Relaxed structures from a DFT study of these cases, among others:
- the etch reaction GaF3(s) + 3 HCl(g) → GaCl3(g) + 3 HF(g) of bulk GaF3 (R-3c)
- the reaction Ga* + 3 F* + 3 SiCl4(g) → Ga vacancy + GaCl3(g) + 3 SiFCl3(g) at a top Ga atom (originally bonded to 5 F) on GaF3(01-12) at its fivefold site
- the reaction GaCl2* + F* + SiCl4(g) → GaCl3* + SiFCl3(g) at a top Ga atom (originally bonded to 5 F) on GaF3(01-12) at its fivefold site
- the reaction Ga* + 3 F* → Ga vacancy + GaF3(g) at a top Ga atom (originally bonded to 5 F) on GaF3(01-12) at its fivefold site
- the vacancy left by removing a top Ga atom (originally bonded to 5 F) and 3 F on GaF3(01-12) at its fivefold site
- the reaction Ga* + 3 F* + 3 HCl(g) → Ga vacancy + GaCl3(g) + 3 HF(g) at a top Ga atom (originally bonded to 5 F) on GaF3(01-12) at its fivefold site
- the reaction GaCl2* + F* + HCl(g) → GaCl3* + HF(g) at a top Ga atom (originally bonded to 5 F) on GaF3(01-12) at its fivefold site
- the reaction GaCl3* → Ga vacancy + GaCl3(g) at a top Ga atom (originally bonded to 5 F) on GaF3(01-12) at its fivefold site

They can include metastable forms and reference structures, such as a clean host or a free molecule. Learned potentials proposed many of the starting structures, and made any amorphous part.

A slab (Cl3F141Ga48), relaxed in r2SCAN+rVV10 with the first 56 atoms held:
192
Lattice="14.2072 0 0 0.9766 14.1736 0 0 0 30" pbc="T T F"
F 6.819 0.623 6
F 13.922 0.623 6
F 3.511 4.167 6.001
F 10.614 4.166 6
F 7.306 7.71 6
F 14.411 7.71 6
F 3.999 11.253 6
F 11.103 11.253 6
F 2.131 0.551 7.268
F 9.235 0.551 7.268
F 4.355 1.89 7.332
F 11.459 1.89 7.331
F 5.927 4.095 7.269
F 13.031 4.095 7.268
F 1.047 5.433 7.332
F 8.151 5.433 7.331
F 2.62 7.638 7.269
F 9.723 7.638 7.268
F 4.843 8.977 7.332
F 11.947 8.977 7.331
F 6.415 11.182 7.269
F 13.519 11.181 7.269
F 1.536 12.52 7.332
F 8.639 12.52 7.331
Ga 0.254 0.226 7.605
Ga 7.357 0.226 7.605
Ga 4.05 3.77 7.606
Ga 11.153 3.77 7.605
Ga 0.742 7.313 7.606
Ga 7.846 7.313 7.605
Ga 4.538 10.857 7.606
Ga 11.642 10.857 7.605
Ga 3.792 0.278 8.02
Ga 10.896 0.278 8.02
Ga 0.484 3.821 8.02
Ga 7.588 3.821 8.02
Ga 4.28 7.365 8.02
Ga 11.384 7.365 8.02
Ga 0.973 10.908 8.02
Ga 8.076 10.908 8.02
F 7.137 2.047 8.249
F 14.241 2.047 8.249
F 2.252 3.317 8.225
F 9.355 3.317 8.225
F 3.829 5.591 8.25
F 10.933 5.591 8.249
F 6.048 6.86 8.226
F 13.151 6.86 8.225
F 7.626 9.134 8.249
F 14.729 9.134 8.25
F 2.74 10.403 8.226
F 9.844 10.403 8.225
F 4.318 12.678 8.249
F 11.421 12.678 8.249
F 6.536 13.947 8.225
F 13.639 13.947 8.225
F 11.691 3.44 9.455
F 4.571 3.451 9.467
F 8.346 7.021 9.482
F 5.053 10.532 9.464
F 12.171 10.539 9.459
F 1.726 14.088 9.477
F 8.857 14.078 9.457
F 1.209 7.035 9.564
F 3.424 0.894 9.703
F 10.513 0.899 9.697
F 7.204 4.428 9.702
F 14.283 4.456 9.684
F 3.912 7.945 9.725
F 11.078 7.986 9.71
F 14.798 11.431 9.723
F 7.701 11.51 9.707
F 5.76 0.904 10.84
F 0.996 2.222 10.825
F 8.112 2.255 10.849
F 2.461 4.424 10.838
F 9.574 4.435 10.844
F 10.056 11.539 10.838
F 12.382 12.886 10.842
F 12.867 0.924 10.898
F 4.813 5.781 10.904
F 11.953 5.784 10.859
F 6.26 7.989 10.877
F 8.621 9.336 10.911
F 2.933 11.499 10.888
F 5.301 12.88 10.857
F 1.489 9.279 11.033
F 13.407 7.982 11.051
Ga 7.562 0.483 11.2
Ga 4.269 4.011 11.221
Ga 11.376 4.016 11.194
Ga 4.755 11.101 11.21
Ga 11.852 11.108 11.204
Ga 0.455 0.457 11.264
Ga 8.059 7.564 11.272
Ga 0.712 3.991 11.385
Ga 0.975 7.521 11.423
Ga 4.028 0.477 11.472
Ga 11.114 0.482 11.452
Ga 7.823 4.027 11.46
Ga 4.531 7.567 11.5
Ga 11.618 7.557 11.487
Ga 1.19 11.083 11.501
Ga 8.316 11.118 11.473
F 9.825 7.054 11.729
F 15.021 12.913 11.727
F 2.226 0.05 11.788
F 9.304 0.07 11.814
F 3.722 2.309 11.838
F 10.818 2.312 11.811
F 6.009 3.591 11.828
F 13.13 3.593 11.83
F 7.505 5.835 11.825
F 4.224 9.395 11.846
F 11.332 9.399 11.81
F 6.507 10.689 11.817
F 8.001 12.955 11.817
F 0.435 5.777 11.895
F 2.742 7.099 11.892
F 13.579 10.701 11.865
F 7.179 1.146 12.959
F 3.843 4.633 13.011
F 11.085 4.638 12.971
F 7.714 8.14 13.042
F 4.412 11.77 12.963
F 11.497 11.768 12.983
F 0.18 1.053 13.069
F 1.245 3.486 13.123
F 11.625 0.1 13.2
F 4.565 0.179 13.241
F 8.394 3.683 13.202
F 5.097 7.223 13.25
F 12.171 7.206 13.24
F 8.915 10.863 13.21
F 1.665 10.647 13.253
F 0.705 7.986 13.392
F 2.074 12.991 13.825
F 10.072 8.391 13.868
F 11.978 2.435 14.281
F 6.826 11.785 14.315
F 9.572 1.12 14.391
F 6.292 4.589 14.367
F 1.262 5.743 14.43
F 8.702 6.017 14.374
F 5.409 9.589 14.425
F 2.483 0.926 14.53
F 4.801 2.493 14.507
F 3.045 8.064 14.508
F 9.178 13.17 14.456
Ga 7.774 0.783 14.646
F 12.318 9.605 14.623
Ga 5.07 11.381 14.626
F 13.88 11.827 14.562
Ga 11.53 4.157 14.68
Ga 4.499 4.293 14.683
Ga 12.062 11.423 14.677
Ga 0.728 0.421 14.788
Ga 8.446 7.85 14.783
Ga 1.009 3.985 14.879
Ga 11.348 0.736 15.014
Ga 8.091 4.305 15.032
Ga 11.464 7.783 14.96
Ga 1.605 11.568 14.966
Ga 4.302 0.696 15.128
F 13.38 4.398 15.082
Ga 4.882 7.814 15.099
Ga 8.576 11.41 15.057
F 11.2 5.845 15.242
Ga 1.339 7.607 15.161
F 13.166 0.31 15.283
F 8.095 9.599 15.336
F 3.407 11.02 15.314
F 6.154 0.308 15.375
F 7.59 2.446 15.401
F 9.897 3.692 15.358
F 2.787 3.856 15.43
F 6.734 7.39 15.377
F 10.414 10.997 15.43
F 0.625 2.29 15.51
F 4.418 5.928 15.473
F 4.908 13.022 15.469
F 11.859 13.092 15.453
F 9.88 7.789 16.101
F 1.806 13.134 16.112
Cl 13.198 7.449 16.25
Cl 1.015 9.85 16.224
F 11.078 1.426 16.597
F 7.728 4.862 16.64
F 8.146 11.999 16.643
F 3.955 1.295 16.728
F 4.598 8.452 16.692
Cl 1.886 6.706 17.065

A slab (Cl3F141Ga48), relaxed in r2SCAN+rVV10 with the first 56 atoms held:
192
Lattice="14.2072 0 0 0.9766 14.1736 0 0 0 30" pbc="T T F"
F 6.819 0.623 6
F 13.922 0.623 6
F 3.511 4.167 6.001
F 10.614 4.166 6
F 7.306 7.71 6
F 14.411 7.71 6
F 3.999 11.253 6
F 11.103 11.253 6
F 2.131 0.551 7.268
F 9.235 0.551 7.268
F 4.355 1.89 7.332
F 11.459 1.89 7.331
F 5.927 4.095 7.269
F 13.031 4.095 7.268
F 1.047 5.433 7.332
F 8.151 5.433 7.331
F 2.62 7.638 7.269
F 9.723 7.638 7.268
F 4.843 8.977 7.332
F 11.947 8.977 7.331
F 6.415 11.182 7.269
F 13.519 11.181 7.269
F 1.536 12.52 7.332
F 8.639 12.52 7.331
Ga 0.254 0.226 7.605
Ga 7.357 0.226 7.605
Ga 4.05 3.77 7.606
Ga 11.153 3.77 7.605
Ga 0.742 7.313 7.606
Ga 7.846 7.313 7.605
Ga 4.538 10.857 7.606
Ga 11.642 10.857 7.605
Ga 3.792 0.278 8.02
Ga 10.896 0.278 8.02
Ga 0.484 3.821 8.02
Ga 7.588 3.821 8.02
Ga 4.28 7.365 8.02
Ga 11.384 7.365 8.02
Ga 0.973 10.908 8.02
Ga 8.076 10.908 8.02
F 7.137 2.047 8.249
F 14.241 2.047 8.249
F 2.252 3.317 8.225
F 9.355 3.317 8.225
F 3.829 5.591 8.25
F 10.933 5.591 8.249
F 6.048 6.86 8.226
F 13.151 6.86 8.225
F 7.626 9.134 8.249
F 14.729 9.134 8.25
F 2.74 10.403 8.226
F 9.844 10.403 8.225
F 4.318 12.678 8.249
F 11.421 12.678 8.249
F 6.536 13.947 8.225
F 13.639 13.947 8.225
F 4.585 3.445 9.462
F 11.663 3.444 9.482
F 1.23 7.032 9.52
F 8.316 7.024 9.505
F 5.07 10.534 9.464
F 12.169 10.533 9.452
F 1.758 14.064 9.465
F 8.857 14.07 9.462
F 3.415 0.876 9.713
F 10.526 0.864 9.716
F 7.23 4.426 9.709
F 14.311 4.417 9.699
F 3.938 7.992 9.703
F 10.981 7.961 9.699
F 7.701 11.496 9.716
F 14.782 11.56 9.685
F 2.486 4.409 10.839
F 13.33 7.959 10.793
F 1.539 9.359 10.781
F 2.958 11.539 10.84
F 12.88 0.845 10.885
F 5.769 0.888 10.855
F 1.017 2.21 10.862
F 8.132 2.233 10.857
F 9.593 4.413 10.901
F 4.838 5.789 10.904
F 11.934 5.758 10.904
F 10.05 11.518 10.856
F 5.303 12.877 10.883
F 12.395 12.86 10.89
F 6.248 7.98 10.965
F 8.597 9.321 10.963
Ga 0.481 0.444 11.217
Ga 7.576 0.471 11.208
Ga 4.282 4.011 11.215
Ga 4.748 11.099 11.206
Ga 11.854 11.082 11.199
Ga 11.399 3.988 11.262
Ga 8.062 7.541 11.306
Ga 0.734 4.015 11.442
Ga 11.639 7.549 11.45
Ga 0.926 7.589 11.353
Ga 1.2 11.064 11.406
Ga 4.03 0.477 11.477
Ga 11.127 0.456 11.485
Ga 7.838 4.009 11.465
Ga 4.484 7.568 11.47
Ga 8.304 11.113 11.482
F 9.316 0.041 11.838
F 2.226 0.051 11.848
F 3.746 2.297 11.848
F 13.152 3.53 11.814
F 6.026 3.57 11.808
F 2.735 7.119 11.817
F 9.832 7.065 11.772
F 11.339 9.388 11.807
F 6.491 10.7 11.841
F 13.604 10.696 11.811
F 8.006 12.946 11.83
F 10.841 2.265 11.853
F 0.425 5.797 11.85
F 7.513 5.818 11.855
F 4.219 9.403 11.864
F 0.956 12.898 11.859
F 0.088 1.037 13.022
F 7.192 1.124 12.976
F 3.923 4.624 13.001
F 0.604 8.29 12.95
F 4.362 11.743 12.985
F 11.472 11.698 12.997
F 11.13 4.545 13.059
F 7.683 8.096 13.11
F 1.293 3.533 13.162
F 8.381 3.661 13.212
F 12.219 7.29 13.227
F 1.783 10.764 13.187
F 8.854 10.853 13.241
F 4.552 0.131 13.25
F 11.663 0.086 13.256
F 4.934 7.257 13.314
F 10.083 8.433 13.876
F 9.583 1.059 14.427
F 12.036 2.394 14.423
F 6.316 4.571 14.372
F 1.739 5.902 14.419
F 8.693 6.043 14.434
F 6.743 11.738 14.392
F 13.843 11.699 14.352
F 2.454 0.991 14.466
F 4.889 2.424 14.493
F 9.156 13.142 14.486
F 13.463 4.646 14.558
F 5.397 9.547 14.575
Ga 0.654 0.814 14.728
Ga 7.77 0.763 14.668
Ga 4.521 4.231 14.677
Ga 4.965 11.338 14.656
Ga 12.039 11.376 14.687
Ga 11.655 4.17 14.821
Ga 8.505 7.865 14.809
F 12.338 9.544 14.805
F 1.948 13.101 14.819
Ga 1.133 4.331 14.905
Ga 11.509 7.793 14.929
Ga 1.45 11.299 14.916
Ga 8.115 4.277 15.035
Ga 4.288 0.671 15.097
Ga 11.367 0.711 15.07
Ga 4.99 7.688 15.118
Ga 8.528 11.404 15.077
F 11.245 5.958 15.183
F 9.905 3.72 15.289
F 3.28 10.907 15.318
F 6.139 0.263 15.383
F 7.608 2.414 15.436
F 0.582 2.515 15.449
F 2.907 3.749 15.428
F 8.093 9.58 15.386
F 10.387 10.987 15.424
F 13.248 0.357 15.476
F 4.51 5.867 15.531
F 6.764 7.421 15.541
F 4.795 12.992 15.457
F 11.969 13.026 15.49
F 9.961 7.846 16.122
F 3.845 8.295 16.256
F 0.82 10.567 16.349
Cl 13.312 7.548 16.435
F 7.736 4.832 16.646
F 3.882 1.211 16.704
F 10.982 1.26 16.683
F 0.809 4.842 16.733
F 8.129 11.955 16.684
Cl 12.089 4.01 17.203
Ga 13.554 5.609 17.558
Cl 13.964 6.015 19.57

A slab (Cl3F141Ga48), relaxed in r2SCAN+rVV10 with the first 56 atoms held:
192
Lattice="14.2072 0 0 0.9766 14.1736 0 0 0 30" pbc="T T F"
F 6.819 0.623 6
F 13.922 0.623 6
F 3.511 4.167 6.001
F 10.614 4.166 6
F 7.306 7.71 6
F 14.411 7.71 6
F 3.999 11.253 6
F 11.103 11.253 6
F 2.131 0.551 7.268
F 9.235 0.551 7.268
F 4.355 1.89 7.332
F 11.459 1.89 7.331
F 5.927 4.095 7.269
F 13.031 4.095 7.268
F 1.047 5.433 7.332
F 8.151 5.433 7.331
F 2.62 7.638 7.269
F 9.723 7.638 7.268
F 4.843 8.977 7.332
F 11.947 8.977 7.331
F 6.415 11.182 7.269
F 13.519 11.181 7.269
F 1.536 12.52 7.332
F 8.639 12.52 7.331
Ga 0.254 0.226 7.605
Ga 7.357 0.226 7.605
Ga 4.05 3.77 7.606
Ga 11.153 3.77 7.605
Ga 0.742 7.313 7.606
Ga 7.846 7.313 7.605
Ga 4.538 10.857 7.606
Ga 11.642 10.857 7.605
Ga 3.792 0.278 8.02
Ga 10.896 0.278 8.02
Ga 0.484 3.821 8.02
Ga 7.588 3.821 8.02
Ga 4.28 7.365 8.02
Ga 11.384 7.365 8.02
Ga 0.973 10.908 8.02
Ga 8.076 10.908 8.02
F 7.137 2.047 8.249
F 14.241 2.047 8.249
F 2.252 3.317 8.225
F 9.355 3.317 8.225
F 3.829 5.591 8.25
F 10.933 5.591 8.249
F 6.048 6.86 8.226
F 13.151 6.86 8.225
F 7.626 9.134 8.249
F 14.729 9.134 8.25
F 2.74 10.403 8.226
F 9.844 10.403 8.225
F 4.318 12.678 8.249
F 11.421 12.678 8.249
F 6.536 13.947 8.225
F 13.639 13.947 8.225
F 12.169 10.514 9.449
F 4.572 3.457 9.473
F 11.665 3.466 9.472
F 8.352 7.027 9.478
F 5.055 10.533 9.465
F 1.733 14.089 9.476
F 8.863 14.082 9.454
F 1.197 7.035 9.564
F 3.44 0.897 9.705
F 10.48 0.901 9.672
F 7.217 4.445 9.699
F 14.353 4.407 9.723
F 3.894 7.951 9.719
F 11.064 7.969 9.714
F 14.796 11.42 9.725
F 7.695 11.528 9.701
F 5.78 0.923 10.84
F 8.121 2.281 10.842
F 6.247 8.011 10.841
F 10.052 11.541 10.828
F 5.318 12.878 10.849
F 12.371 12.86 10.773
F 12.869 0.911 10.893
F 1.029 2.211 10.898
F 2.463 4.414 10.905
F 9.58 4.477 10.894
F 4.813 5.791 10.881
F 11.92 5.774 10.933
F 8.616 9.364 10.897
F 2.932 11.489 10.89
F 1.466 9.266 11.039
F 13.384 7.965 11.102
Ga 7.575 0.506 11.19
Ga 4.276 4.014 11.229
Ga 11.368 3.997 11.248
Ga 4.755 11.106 11.211
Ga 11.848 11.099 11.186
Ga 0.477 0.445 11.265
Ga 8.034 7.593 11.25
Ga 11.116 0.456 11.386
Ga 0.968 7.501 11.415
Ga 4.047 0.475 11.474
Ga 0.728 3.971 11.505
Ga 7.827 4.054 11.461
Ga 11.586 7.549 11.487
Ga 4.524 7.569 11.488
Ga 1.187 11.075 11.507
Ga 8.309 11.146 11.465
F 10.736 2.272 11.728
F 15.025 12.902 11.719
F 2.254 0.018 11.777
F 9.309 0.06 11.803
F 6.031 3.603 11.83
F 13.121 3.562 11.786
F 7.484 5.865 11.817
F 9.786 7.104 11.765
F 4.226 9.398 11.841
F 11.333 9.395 11.801
F 6.512 10.704 11.822
F 8.005 12.982 11.817
F 3.749 2.302 11.852
F 0.419 5.784 11.914
F 2.737 7.104 11.898
F 13.566 10.706 11.866
F 7.253 1.199 12.962
F 3.904 4.657 12.999
F 7.686 8.225 13.009
F 11.448 11.731 12.975
F 4.424 11.777 12.967
F 0.199 0.985 13.06
F 11.105 4.478 13.097
F 12.577 14.034 13.091
F 4.653 0.16 13.22
F 8.428 3.72 13.215
F 5.129 7.241 13.223
F 8.903 10.926 13.217
F 1.155 3.561 13.286
F 12.003 7.184 13.283
F 1.655 10.643 13.256
F 0.69 7.987 13.407
F 12.142 2.149 13.726
F 2.109 12.969 13.822
F 10.037 8.643 13.871
F 8.718 6.109 14.244
F 6.841 11.817 14.347
F 9.696 1.178 14.438
F 6.318 4.626 14.392
F 3.095 8.147 14.446
F 5.451 9.616 14.403
F 2.572 0.906 14.451
F 4.93 2.49 14.46
F 1.364 5.761 14.481
F 13.849 11.927 14.463
F 9.246 13.239 14.456
Ga 7.841 0.852 14.645
Ga 5.072 11.395 14.636
Ga 11.609 3.616 14.694
Ga 4.517 4.286 14.68
Ga 8.425 7.919 14.722
F 12.371 9.678 14.66
Ga 12.079 11.526 14.661
Ga 0.811 0.418 14.782
Ga 11.505 0.694 14.791
F 13.224 4.37 14.803
Ga 11.443 8.021 14.908
Ga 8.139 4.434 14.991
Ga 1.618 11.579 14.976
Ga 4.362 0.725 15.091
Ga 1.442 7.553 15.084
Ga 4.902 7.832 15.074
Ga 8.593 11.468 15.051
Ga 0.99 4.017 15.182
F 13.189 0.21 15.289
F 3.411 11.005 15.328
F 6.236 0.373 15.383
F 0.604 2.142 15.449
F 7.798 2.517 15.418
F 2.896 3.77 15.383
F 10.057 4.199 15.41
F 4.402 5.967 15.427
F 6.756 7.409 15.35
F 8.143 9.646 15.385
F 10.465 11.08 15.439
F 4.941 13.04 15.463
F 11.87 13.221 15.498
F 11.491 2.166 15.996
F 9.879 7.635 15.973
F 1.875 13.158 16.11
Cl 12.881 7.103 16.175
Cl 0.832 9.955 16.184
F 7.794 4.969 16.607
F 8.235 12.067 16.649
F 4.023 1.307 16.696
F 4.672 8.502 16.664
F 0.624 4.36 16.844
Cl 1.841 7.111 17.119

A slab (Cl3F141Ga48), relaxed in r2SCAN+rVV10 with the first 56 atoms held:
192
Lattice="14.2072 0 0 0.9766 14.1736 0 0 0 30" pbc="T T F"
F 6.819 0.623 6
F 13.922 0.623 6
F 3.511 4.167 6.001
F 10.614 4.166 6
F 7.306 7.71 6
F 14.411 7.71 6
F 3.999 11.253 6
F 11.103 11.253 6
F 2.131 0.551 7.268
F 9.235 0.551 7.268
F 4.355 1.89 7.332
F 11.459 1.89 7.331
F 5.927 4.095 7.269
F 13.031 4.095 7.268
F 1.047 5.433 7.332
F 8.151 5.433 7.331
F 2.62 7.638 7.269
F 9.723 7.638 7.268
F 4.843 8.977 7.332
F 11.947 8.977 7.331
F 6.415 11.182 7.269
F 13.519 11.181 7.269
F 1.536 12.52 7.332
F 8.639 12.52 7.331
Ga 0.254 0.226 7.605
Ga 7.357 0.226 7.605
Ga 4.05 3.77 7.606
Ga 11.153 3.77 7.605
Ga 0.742 7.313 7.606
Ga 7.846 7.313 7.605
Ga 4.538 10.857 7.606
Ga 11.642 10.857 7.605
Ga 3.792 0.278 8.02
Ga 10.896 0.278 8.02
Ga 0.484 3.821 8.02
Ga 7.588 3.821 8.02
Ga 4.28 7.365 8.02
Ga 11.384 7.365 8.02
Ga 0.973 10.908 8.02
Ga 8.076 10.908 8.02
F 7.137 2.047 8.249
F 14.241 2.047 8.249
F 2.252 3.317 8.225
F 9.355 3.317 8.225
F 3.829 5.591 8.25
F 10.933 5.591 8.249
F 6.048 6.86 8.226
F 13.151 6.86 8.225
F 7.626 9.134 8.249
F 14.729 9.134 8.25
F 2.74 10.403 8.226
F 9.844 10.403 8.225
F 4.318 12.678 8.249
F 11.421 12.678 8.249
F 6.536 13.947 8.225
F 13.639 13.947 8.225
F 12.172 10.532 9.448
F 4.58 3.44 9.459
F 11.663 3.456 9.493
F 1.232 7.027 9.518
F 8.319 7.022 9.502
F 5.067 10.532 9.463
F 1.765 14.072 9.463
F 8.854 14.07 9.462
F 3.415 0.882 9.711
F 10.524 0.859 9.716
F 7.232 4.418 9.711
F 14.325 4.407 9.711
F 10.992 7.949 9.705
F 3.927 7.997 9.698
F 7.69 11.495 9.712
F 14.778 11.567 9.681
F 13.336 7.97 10.802
F 1.531 9.358 10.768
F 2.954 11.532 10.833
F 10.042 11.523 10.838
F 12.881 0.84 10.874
F 5.766 0.89 10.852
F 1.036 2.225 10.932
F 8.129 2.23 10.861
F 2.48 4.407 10.855
F 9.593 4.411 10.907
F 4.838 5.787 10.88
F 11.94 5.753 10.944
F 6.251 7.98 10.946
F 5.299 12.876 10.879
F 12.402 12.86 10.871
F 8.591 9.319 10.958
Ga 0.478 0.443 11.208
Ga 7.573 0.467 11.21
Ga 4.283 4.011 11.206
Ga 4.746 11.098 11.204
Ga 11.846 11.087 11.191
Ga 11.397 3.982 11.288
Ga 8.064 7.537 11.305
Ga 0.929 7.6 11.338
Ga 1.193 11.066 11.396
Ga 11.124 0.446 11.487
Ga 4.031 0.477 11.474
Ga 0.729 4.03 11.474
Ga 7.843 4.005 11.473
Ga 4.493 7.566 11.454
Ga 11.639 7.554 11.465
Ga 8.301 11.112 11.476
F 2.225 0.039 11.83
F 9.309 0.034 11.837
F 10.843 2.251 11.844
F 13.165 3.522 11.828
F 6.022 3.568 11.803
F 7.507 5.813 11.848
F 2.743 7.108 11.813
F 9.829 7.065 11.775
F 11.321 9.399 11.792
F 6.485 10.698 11.838
F 13.601 10.696 11.811
F 7.995 12.944 11.823
F 3.746 2.3 11.855
F 0.433 5.814 11.87
F 4.218 9.398 11.86
F 0.962 12.891 11.863
F 0.079 1.008 13.006
F 7.181 1.117 12.978
F 3.913 4.659 12.985
F 0.667 8.246 12.971
F 4.351 11.737 12.983
F 11.465 11.739 12.97
F 11.104 4.464 13.091
F 7.669 8.087 13.106
F 4.56 0.122 13.244
F 8.39 3.644 13.218
F 12.238 7.331 13.219
F 1.783 10.711 13.161
F 8.852 10.853 13.228
F 11.635 0.087 13.26
F 1.334 3.742 13.259
F 4.946 7.244 13.289
F 10.07 8.435 13.882
F 6.309 4.559 14.301
F 2.43 0.87 14.415
F 8.641 6.02 14.415
F 6.733 11.738 14.381
F 13.856 11.688 14.39
F 9.556 1.051 14.48
F 4.814 2.426 14.502
F 11.965 2.368 14.511
F 13.429 4.445 14.484
F 9.126 13.135 14.478
Ga 4.537 4.233 14.644
F 5.418 9.533 14.567
F 12.337 9.573 14.629
Ga 4.961 11.32 14.65
Ga 0.631 0.596 14.68
Ga 7.743 0.753 14.676
Ga 12.025 11.375 14.655
Ga 8.487 7.849 14.808
F 1.97 12.948 14.827
Ga 11.609 4.168 14.901
Ga 11.495 7.824 14.944
Ga 1.435 11.143 14.909
Ga 8.089 4.274 15.038
F 11.214 5.987 15.043
Ga 4.252 0.635 15.091
Ga 11.342 0.681 15.111
Ga 0.992 4.1 15.102
Ga 4.994 7.694 15.092
Ga 8.521 11.389 15.071
F 3.289 10.834 15.301
F 13.208 0.196 15.421
F 6.103 0.267 15.391
F 0.542 2.273 15.387
F 7.561 2.413 15.422
F 9.863 3.739 15.389
F 2.849 3.905 15.356
F 8.055 9.578 15.359
F 10.375 10.954 15.401
F 4.506 5.863 15.497
F 0.862 5.952 15.538
F 4.782 12.957 15.475
F 11.912 12.999 15.483
F 6.742 7.416 15.553
F 9.86 7.798 16.118
F 3.718 8.252 16.108
F 0.828 10.36 16.315
F 7.596 4.824 16.619
F 3.799 1.218 16.668
F 11.002 1.189 16.745
Cl 12.959 7.785 16.654
F 8.124 11.955 16.674
F 0.8 4.086 16.978
Cl 12.192 4.386 17.195
Ga 14.054 5.745 17.206
Cl 0.62 6.405 19.047
